Relaxed structures: Fm-3m Co2MnAl(100) on F-43m ZnTe(100)

5 cells of Co2MnAl(100) on 4 of ZnTe(100), with [031] along [01-1]; the film is strained by −3.6% and −3.6% in the plane and +4.0% along its normal. The learned potential PET-MAD placed the film on the substrate, for up to three pairs of terminations. DFT then relaxed up to 6 Å on each side of the interface, with the rest of the substrate held and the rest of the film rigid, and the same atoms of each slab alone.

The interface (25 Al, 50 Co, 25 Mn, 24 Te and 24 Zn atoms), relaxed in r2SCAN+rVV10:
148
Lattice="0 8.606 0 -8.606 0 0 0 0 46.08" pbc="T T F"
Te -4.298 2.135 6.896
Te -8.601 6.438 6.896
Zn -5.872 2.158 8.822
Zn -2.727 2.161 8.827
Zn -7.03 6.464 8.827
Zn -1.569 6.461 8.822
Te -6.455 0.009 10.218
Te -2.15 0.004 10.216
Te -6.453 4.307 10.216
Te -2.152 4.312 10.218
Zn 0 0.021 11.757
Zn -8.605 4.281 11.754
Zn -4.303 4.324 11.757
Zn -4.302 8.584 11.754
Te -4.303 2.151 13.268
Te 0 2.151 13.268
Te -4.303 6.455 13.268
Te 0 6.455 13.268
Zn -6.455 2.151 14.79
Zn -2.151 2.151 14.79
Zn -6.455 6.455 14.79
Zn -2.151 6.455 14.79
Te -6.455 0 16.311
Te -2.151 0 16.311
Te -6.455 4.303 16.311
Te -2.151 4.303 16.311
Zn -4.303 0 17.832
Zn 0 0 17.832
Zn -4.303 4.303 17.832
Zn 0 4.303 17.832
Te -4.303 2.151 19.354
Te 0 2.151 19.354
Te -4.303 6.455 19.354
Te 0 6.455 19.354
Zn -6.496 2.074 20.877
Zn -2.11 2.229 20.878
Zn -2.194 6.365 20.886
Zn -6.412 6.543 20.886
Te -2.107 0.001 22.308
Te -6.502 4.301 22.308
Te -6.406 0.015 22.509
Te -2.202 4.287 22.509
Zn -8.506 5.146 23.895
Zn -0.102 7.762 23.896
Zn -3.95 0.839 24.036
Zn -4.663 3.464 24.038
Te -4.304 6.454 24.478
Te -0.001 2.151 24.584
Co -1.947 1.242 25.94
Co -6.664 3.062 25.94
Co -6.204 5.555 25.933
Co -2.405 7.353 25.934
Co -7.634 0.258 25.977
Co -4.305 2.15 26.008
Co -0.974 4.043 25.977
Co -3.354 4.593 25.973
Co -0.001 6.454 25.954
Co -5.254 8.314 25.974
Mn -0.002 2.151 27.531
Al -4.304 6.454 27.536
Mn -3.457 0.407 27.645
Al -6.028 1.311 27.646
Al -2.582 2.99 27.646
Mn -5.152 3.895 27.645
Al -7.766 4.724 27.625
Al -0.843 8.184 27.624
Mn -1.733 5.615 27.656
Mn -6.876 7.293 27.656
Co -7.747 0.432 29.078
Co -1.717 1.284 29.082
Co -4.305 2.151 29.092
Co -6.893 3.018 29.082
Co -0.862 3.869 29.078
Co -3.455 4.751 29.089
Co -6.013 5.6 29.089
Co -0.002 6.454 29.094
Co -2.595 7.308 29.089
Co -5.154 8.157 29.089
Al -3.442 0.433 30.574
Mn -6.026 1.288 30.563
Al -0.002 2.151 30.56
Mn -2.583 3.014 30.563
Al -5.167 3.869 30.574
Mn -7.745 4.734 30.565
Al -1.721 5.59 30.575
Mn -4.305 6.454 30.572
Al -6.889 7.318 30.575
Mn -0.864 8.174 30.565
Co -7.747 0.43 32.038
Co -1.723 1.29 32.038
Co -4.305 2.151 32.038
Co -6.886 3.011 32.038
Co -0.862 3.872 32.038
Co -3.444 4.733 32.038
Co -6.026 5.593 32.038
Co -0.002 6.454 32.038
Co -2.583 7.314 32.038
Co -5.165 8.175 32.038
Mn -3.444 0.43 33.505
Al -6.026 1.29 33.505
Mn -0.002 2.151 33.505
Al -2.583 3.011 33.505
Mn -5.165 3.872 33.505
Al -7.747 4.733 33.505
Mn -1.723 5.593 33.505
Al -4.305 6.454 33.505
Mn -6.886 7.314 33.505
Al -0.862 8.175 33.505
Co -7.747 0.43 34.972
Co -1.723 1.29 34.972
Co -4.305 2.151 34.972
Co -6.886 3.011 34.972
Co -0.862 3.872 34.972
Co -3.444 4.733 34.972
Co -6.026 5.593 34.972
Co -0.002 6.454 34.972
Co -2.583 7.314 34.972
Co -5.165 8.175 34.972
Al -3.444 0.43 36.439
Mn -6.026 1.29 36.439
Al -0.002 2.151 36.439
Mn -2.583 3.011 36.439
Al -5.165 3.872 36.439
Mn -7.747 4.733 36.439
Al -1.723 5.593 36.439
Mn -4.305 6.454 36.439
Al -6.886 7.314 36.439
Mn -0.862 8.175 36.439
Co -7.747 0.43 37.906
Co -1.723 1.29 37.906
Co -4.305 2.151 37.906
Co -6.886 3.011 37.906
Co -0.862 3.872 37.906
Co -3.444 4.733 37.906
Co -6.026 5.593 37.906
Co -0.002 6.454 37.906
Co -2.583 7.314 37.906
Co -5.165 8.175 37.906
Mn -3.444 0.43 39.373
Al -6.026 1.29 39.373
Mn -0.002 2.151 39.373
Al -2.583 3.011 39.373
Mn -5.165 3.872 39.373
Al -7.747 4.733 39.373
Mn -1.723 5.593 39.373
Al -4.305 6.454 39.373
Mn -6.886 7.314 39.373
Al -0.862 8.175 39.373

The strained slab of Fm-3m Co2MnAl(100) alone (25 Al, 50 Co and 25 Mn atoms), relaxed in r2SCAN+rVV10:
100
Lattice="0 8.606 0 -8.606 0 0 0 0 26.88" pbc="T T F"
Co -7.749 0.429 6.651
Co -1.725 1.289 6.651
Co -4.307 2.15 6.651
Co -6.888 3.011 6.651
Co -0.864 3.871 6.651
Co -3.446 4.732 6.651
Co -6.028 5.592 6.651
Co -0.004 6.453 6.651
Co -2.586 7.313 6.651
Co -5.167 8.174 6.651
Mn -3.446 0.429 8.287
Al -6.028 1.289 8.285
Mn -0.004 2.15 8.287
Al -2.586 3.01 8.285
Mn -5.167 3.871 8.287
Al -7.749 4.732 8.285
Mn -1.725 5.592 8.287
Al -4.307 6.453 8.285
Mn -6.889 7.313 8.287
Al -0.864 8.174 8.285
Co -7.749 0.429 9.767
Co -1.725 1.289 9.767
Co -4.307 2.15 9.767
Co -6.889 3.01 9.767
Co -0.864 3.871 9.767
Co -3.446 4.732 9.767
Co -6.028 5.592 9.767
Co -0.004 6.453 9.767
Co -2.586 7.313 9.767
Co -5.167 8.174 9.767
Al -3.446 0.429 11.245
Mn -6.028 1.289 11.23
Al -0.004 2.15 11.245
Mn -2.586 3.01 11.23
Al -5.167 3.871 11.245
Mn -7.749 4.732 11.23
Al -1.725 5.592 11.245
Mn -4.307 6.453 11.23
Al -6.889 7.313 11.245
Mn -0.864 8.174 11.23
Co -7.749 0.429 12.706
Co -1.725 1.289 12.706
Co -4.307 2.15 12.706
Co -6.889 3.01 12.706
Co -0.864 3.871 12.706
Co -3.446 4.732 12.706
Co -6.028 5.592 12.706
Co -0.004 6.453 12.706
Co -2.586 7.313 12.706
Co -5.167 8.174 12.706
Mn -3.446 0.429 14.174
Al -6.028 1.289 14.174
Mn -0.004 2.15 14.174
Al -2.586 3.01 14.174
Mn -5.167 3.871 14.174
Al -7.749 4.732 14.174
Mn -1.725 5.592 14.174
Al -4.307 6.453 14.174
Mn -6.889 7.313 14.174
Al -0.864 8.174 14.174
Co -7.749 0.429 15.641
Co -1.725 1.289 15.641
Co -4.307 2.15 15.641
Co -6.889 3.01 15.641
Co -0.864 3.871 15.641
Co -3.446 4.732 15.641
Co -6.028 5.592 15.641
Co -0.004 6.453 15.641
Co -2.586 7.313 15.641
Co -5.167 8.174 15.641
Al -3.446 0.429 17.108
Mn -6.028 1.289 17.108
Al -0.004 2.15 17.108
Mn -2.586 3.01 17.108
Al -5.167 3.871 17.108
Mn -7.749 4.732 17.108
Al -1.725 5.592 17.108
Mn -4.307 6.453 17.108
Al -6.889 7.313 17.108
Mn -0.864 8.174 17.108
Co -7.749 0.429 18.575
Co -1.725 1.289 18.575
Co -4.307 2.15 18.575
Co -6.889 3.01 18.575
Co -0.864 3.871 18.575
Co -3.446 4.732 18.575
Co -6.028 5.592 18.575
Co -0.004 6.453 18.575
Co -2.586 7.313 18.575
Co -5.167 8.174 18.575
Mn -3.446 0.429 20.042
Al -6.028 1.289 20.042
Mn -0.004 2.15 20.042
Al -2.586 3.01 20.042
Mn -5.167 3.871 20.042
Al -7.749 4.732 20.042
Mn -1.725 5.592 20.042
Al -4.307 6.453 20.042
Mn -6.889 7.313 20.042
Al -0.864 8.174 20.042

The interface (25 Al, 50 Co, 25 Mn, 24 Te and 24 Zn atoms), relaxed in r2SCAN+rVV10:
148
Lattice="0 8.606 0 -8.606 0 0 0 0 44.8" pbc="T T F"
Zn -0.003 0.005 6.992
Te -4.299 1.874 7.036
Te -8.604 2.439 7.04
Zn -4.306 4.308 6.992
Te -8.602 6.177 7.036
Te -4.301 6.742 7.04
Zn -6.45 2.152 8.629
Zn -2.15 2.154 8.631
Zn -6.452 6.457 8.631
Zn -2.147 6.455 8.629
Te -6.468 0.002 10.167
Te -2.138 0 10.166
Te -6.441 4.303 10.166
Te -2.165 4.304 10.167
Zn -4.303 0 11.691
Zn 0 0 11.691
Zn -4.303 4.303 11.691
Zn 0 4.303 11.691
Te -4.303 2.151 13.213
Te 0 2.151 13.213
Te -4.303 6.455 13.213
Te 0 6.455 13.213
Zn -6.455 2.151 14.734
Zn -2.151 2.151 14.734
Zn -6.455 6.455 14.734
Zn -2.151 6.455 14.734
Te -6.455 0 16.255
Te -2.151 0 16.255
Te -6.455 4.303 16.255
Te -2.151 4.303 16.255
Zn -4.303 0 17.777
Zn 0 0 17.777
Zn -4.303 4.303 17.777
Zn 0 4.303 17.777
Te -4.32 2.127 19.313
Te -0.067 2.16 19.296
Te -8.568 6.442 19.308
Te -4.35 6.474 19.298
Zn -2.163 6.45 20.739
Zn -6.521 2.104 20.778
Zn -2.209 2.22 20.903
Zn -6.47 6.48 20.931
Te -1.833 8.59 22.232
Te -6.143 4.229 22.26
Te -2.342 4.421 22.512
Te -6.706 0.053 22.684
Zn -4.162 7.79 23.227
Zn -8.479 3.467 23.341
Co -4.238 3.583 24.517
Co -8.597 7.78 24.548
Co -5.106 1.095 24.623
Co -1.766 2.462 24.596
Co -5.96 6.723 24.583
Co -7.611 1.674 24.73
Co -6.69 4.321 24.741
Co -0.878 5.299 24.652
Co -3.35 5.953 24.684
Co -2.456 8.584 24.72
Mn -8.543 3.434 26.218
Al -4.235 7.751 26.246
Al -0.781 0.869 26.292
Mn -3.402 1.752 26.284
Al -5.963 2.602 26.325
Al -2.493 4.295 26.331
Al -7.692 6.033 26.259
Mn -6.813 8.592 26.272
Mn -5.066 5.172 26.355
Mn -1.64 6.899 26.35
Co -7.681 1.723 27.749
Co -2.522 0.017 27.751
Co -5.099 0.861 27.752
Co -1.648 2.586 27.759
Co -4.23 3.451 27.794
Co -6.83 4.315 27.753
Co -0.773 5.162 27.762
Co -3.364 6.047 27.777
Co -5.949 6.899 27.757
Co -8.52 7.751 27.767
Mn -0.792 0.867 29.236
Mn -5.96 2.588 29.238
Al -8.533 3.444 29.245
Mn -2.504 4.312 29.245
Mn -7.67 6.03 29.239
Al -1.643 6.897 29.248
Mn -4.231 7.757 29.241
Al -6.812 0.009 29.25
Al -3.372 1.724 29.251
Al -5.098 5.176 29.253
Co -2.51 0.007 30.715
Co -5.092 0.867 30.715
Co -7.674 1.728 30.715
Co -1.65 2.589 30.715
Co -4.231 3.449 30.715
Co -6.813 4.31 30.715
Co -0.789 5.17 30.715
Co -3.371 6.031 30.715
Co -5.952 6.892 30.715
Co -8.534 7.752 30.715
Mn -6.813 0.007 32.182
Al -0.789 0.867 32.182
Mn -3.371 1.728 32.182
Al -5.952 2.589 32.182
Mn -8.534 3.449 32.182
Al -2.51 4.31 32.182
Mn -5.092 5.17 32.182
Al -7.674 6.031 32.182
Mn -1.65 6.892 32.182
Al -4.231 7.752 32.182
Co -2.51 0.007 33.649
Co -5.092 0.867 33.649
Co -7.674 1.728 33.649
Co -1.65 2.589 33.649
Co -4.231 3.449 33.649
Co -6.813 4.31 33.649
Co -0.789 5.17 33.649
Co -3.371 6.031 33.649
Co -5.952 6.892 33.649
Co -8.534 7.752 33.649
Al -6.813 0.007 35.117
Mn -0.789 0.867 35.117
Al -3.371 1.728 35.117
Mn -5.952 2.589 35.117
Al -8.534 3.449 35.117
Mn -2.51 4.31 35.117
Al -5.092 5.17 35.117
Mn -7.674 6.031 35.117
Al -1.65 6.892 35.117
Mn -4.231 7.752 35.117
Co -2.51 0.007 36.584
Co -5.092 0.867 36.584
Co -7.674 1.728 36.584
Co -1.65 2.589 36.584
Co -4.231 3.449 36.584
Co -6.813 4.31 36.584
Co -0.789 5.17 36.584
Co -3.371 6.031 36.584
Co -5.952 6.892 36.584
Co -8.534 7.752 36.584
Mn -6.813 0.007 38.051
Al -0.789 0.867 38.051
Mn -3.371 1.728 38.051
Al -5.952 2.589 38.051
Mn -8.534 3.449 38.051
Al -2.51 4.31 38.051
Mn -5.092 5.17 38.051
Al -7.674 6.031 38.051
Mn -1.65 6.892 38.051
Al -4.231 7.752 38.051

The interface (25 Al, 50 Co, 25 Mn, 24 Te and 24 Zn atoms), relaxed in r2SCAN+rVV10:
148
Lattice="0 8.606 0 -8.606 0 0 0 0 46.08" pbc="T T F"
Te -4.298 2.135 6.74
Te -8.601 6.438 6.74
Zn -5.872 2.158 8.667
Zn -2.727 2.161 8.672
Zn -7.03 6.464 8.672
Zn -1.569 6.461 8.667
Te -6.455 0.009 10.063
Te -2.15 0.004 10.061
Te -6.453 4.307 10.061
Te -2.152 4.312 10.063
Zn 0 0.021 11.601
Zn -8.605 4.281 11.598
Zn -4.303 4.324 11.601
Zn -4.302 8.584 11.598
Te -4.303 2.151 13.113
Te 0 2.151 13.113
Te -4.303 6.455 13.113
Te 0 6.455 13.113
Zn -6.455 2.151 14.634
Zn -2.151 2.151 14.634
Zn -6.455 6.455 14.634
Zn -2.151 6.455 14.634
Te -6.455 0 16.155
Te -2.151 0 16.155
Te -6.455 4.303 16.155
Te -2.151 4.303 16.155
Zn -4.303 0 17.677
Zn 0 0 17.677
Zn -4.303 4.303 17.677
Zn 0 4.303 17.677
Te -4.303 2.151 19.198
Te 0 2.151 19.198
Te -4.303 6.455 19.198
Te 0 6.455 19.198
Zn -6.5 2.131 20.718
Zn -2.105 2.17 20.718
Zn -6.409 6.452 20.719
Zn -2.197 6.455 20.718
Te -2.13 0.009 22.248
Te -6.482 4.292 22.248
Te -2.195 4.311 22.255
Te -6.417 8.597 22.256
Zn -0.037 5.137 23.736
Zn -8.578 7.768 23.735
Zn -4.216 0.845 23.821
Zn -4.398 3.455 23.821
Te -0.005 2.148 24.363
Te -4.308 6.452 24.351
Mn -4.309 2.148 26.132
Mn -6.085 5.569 26.148
Al -0.006 6.452 26.119
Mn -2.533 7.333 26.149
Mn -7.748 0.36 26.177
Mn -0.87 3.936 26.177
Al -1.778 1.289 26.26
Al -6.839 3.008 26.26
Al -3.411 4.667 26.26
Al -5.207 8.236 26.261
Co -4.308 6.451 27.639
Co -3.458 0.436 27.665
Co -6.04 1.3 27.672
Co -0.006 2.148 27.665
Co -2.578 2.997 27.672
Co -5.159 3.86 27.665
Co -7.738 4.743 27.659
Co -1.706 5.596 27.655
Co -6.912 7.307 27.656
Co -0.88 8.16 27.659
Al -7.754 0.421 29.161
Mn -1.726 1.285 29.158
Al -4.309 2.148 29.164
Mn -6.892 3.011 29.158
Al -0.865 3.875 29.161
Mn -3.447 4.733 29.152
Al -6.026 5.592 29.157
Mn -0.006 6.451 29.155
Al -2.593 7.31 29.157
Mn -5.171 8.169 29.152
Co -3.447 0.426 30.624
Co -6.03 1.286 30.623
Co -0.006 2.148 30.622
Co -2.588 3.01 30.623
Co -5.171 3.87 30.624
Co -7.75 4.734 30.622
Co -1.726 5.593 30.622
Co -4.309 6.451 30.623
Co -6.893 7.309 30.622
Co -0.869 8.168 30.622
Mn -7.752 0.427 32.095
Al -1.728 1.287 32.095
Mn -4.309 2.148 32.095
Al -6.891 3.009 32.095
Mn -0.867 3.869 32.095
Al -3.449 4.73 32.095
Mn -6.03 5.59 32.095
Al -0.006 6.451 32.095
Mn -2.588 7.312 32.095
Al -5.17 8.172 32.095
Co -3.449 0.427 33.562
Co -6.03 1.287 33.562
Co -0.006 2.148 33.562
Co -2.588 3.009 33.562
Co -5.17 3.869 33.562
Co -7.752 4.73 33.562
Co -1.728 5.59 33.562
Co -4.309 6.451 33.562
Co -6.891 7.312 33.562
Co -0.867 8.172 33.562
Al -7.752 0.427 35.029
Mn -1.728 1.287 35.029
Al -4.309 2.148 35.029
Mn -6.891 3.009 35.029
Al -0.867 3.869 35.029
Mn -3.449 4.73 35.029
Al -6.03 5.59 35.029
Mn -0.006 6.451 35.029
Al -2.588 7.312 35.029
Mn -5.17 8.172 35.029
Co -3.449 0.427 36.496
Co -6.03 1.287 36.496
Co -0.006 2.148 36.496
Co -2.588 3.009 36.496
Co -5.17 3.869 36.496
Co -7.752 4.73 36.496
Co -1.728 5.59 36.496
Co -4.309 6.451 36.496
Co -6.891 7.312 36.496
Co -0.867 8.172 36.496
Mn -7.752 0.427 37.964
Al -1.728 1.287 37.964
Mn -4.309 2.148 37.964
Al -6.891 3.009 37.964
Mn -0.867 3.869 37.964
Al -3.449 4.73 37.964
Mn -6.03 5.59 37.964
Al -0.006 6.451 37.964
Mn -2.588 7.312 37.964
Al -5.17 8.172 37.964
Co -3.449 0.427 39.431
Co -6.03 1.287 39.431
Co -0.006 2.148 39.431
Co -2.588 3.009 39.431
Co -5.17 3.869 39.431
Co -7.752 4.73 39.431
Co -1.728 5.59 39.431
Co -4.309 6.451 39.431
Co -6.891 7.312 39.431
Co -0.867 8.172 39.431

The strained slab of Fm-3m Co2MnAl(100) alone (25 Al, 50 Co and 25 Mn atoms), relaxed in r2SCAN+rVV10:
100
Lattice="0 8.606 0 -8.606 0 0 0 0 26.88" pbc="T T F"
Mn -7.756 0.424 6.782
Mn -4.314 2.145 6.782
Mn -0.872 3.866 6.782
Mn -6.035 5.588 6.782
Mn -2.593 7.309 6.782
Al -1.732 1.285 6.887
Al -6.896 3.006 6.887
Al -3.453 4.727 6.887
Al -0.011 6.448 6.887
Al -5.174 8.169 6.887
Co -3.453 0.424 8.268
Co -6.035 1.284 8.268
Co -0.011 2.145 8.268
Co -2.593 3.006 8.268
Co -5.174 3.866 8.268
Co -7.756 4.727 8.268
Co -1.732 5.588 8.268
Co -4.314 6.448 8.268
Co -6.895 7.309 8.268
Co -0.872 8.169 8.268
Al -7.756 0.424 9.764
Mn -1.732 1.285 9.77
Al -4.314 2.145 9.764
Mn -6.896 3.006 9.77
Al -0.871 3.866 9.764
Mn -3.453 4.727 9.77
Al -6.035 5.588 9.764
Mn -0.011 6.448 9.77
Al -2.593 7.309 9.764
Mn -5.174 8.169 9.77
Co -3.453 0.424 11.235
Co -6.035 1.285 11.235
Co -0.011 2.145 11.235
Co -2.593 3.006 11.235
Co -5.174 3.866 11.235
Co -7.756 4.727 11.235
Co -1.732 5.588 11.235
Co -4.314 6.448 11.235
Co -6.896 7.309 11.235
Co -0.871 8.169 11.235
Mn -7.756 0.424 12.706
Al -1.732 1.285 12.706
Mn -4.314 2.145 12.706
Al -6.896 3.006 12.706
Mn -0.871 3.866 12.706
Al -3.453 4.727 12.706
Mn -6.035 5.588 12.706
Al -0.011 6.448 12.706
Mn -2.593 7.309 12.706
Al -5.174 8.169 12.706
Co -3.453 0.424 14.174
Co -6.035 1.285 14.174
Co -0.011 2.145 14.174
Co -2.593 3.006 14.174
Co -5.174 3.866 14.174
Co -7.756 4.727 14.174
Co -1.732 5.588 14.174
Co -4.314 6.448 14.174
Co -6.896 7.309 14.174
Co -0.871 8.169 14.174
Al -7.756 0.424 15.641
Mn -1.732 1.285 15.641
Al -4.314 2.145 15.641
Mn -6.896 3.006 15.641
Al -0.871 3.866 15.641
Mn -3.453 4.727 15.641
Al -6.035 5.588 15.641
Mn -0.011 6.448 15.641
Al -2.593 7.309 15.641
Mn -5.174 8.169 15.641
Co -3.453 0.424 17.108
Co -6.035 1.285 17.108
Co -0.011 2.145 17.108
Co -2.593 3.006 17.108
Co -5.174 3.866 17.108
Co -7.756 4.727 17.108
Co -1.732 5.588 17.108
Co -4.314 6.448 17.108
Co -6.896 7.309 17.108
Co -0.871 8.169 17.108
Mn -7.756 0.424 18.575
Al -1.732 1.285 18.575
Mn -4.314 2.145 18.575
Al -6.896 3.006 18.575
Mn -0.871 3.866 18.575
Al -3.453 4.727 18.575
Mn -6.035 5.588 18.575
Al -0.011 6.448 18.575
Mn -2.593 7.309 18.575
Al -5.174 8.169 18.575
Co -3.453 0.424 20.042
Co -6.035 1.285 20.042
Co -0.011 2.145 20.042
Co -2.593 3.006 20.042
Co -5.174 3.866 20.042
Co -7.756 4.727 20.042
Co -1.732 5.588 20.042
Co -4.314 6.448 20.042
Co -6.896 7.309 20.042
Co -0.871 8.169 20.042
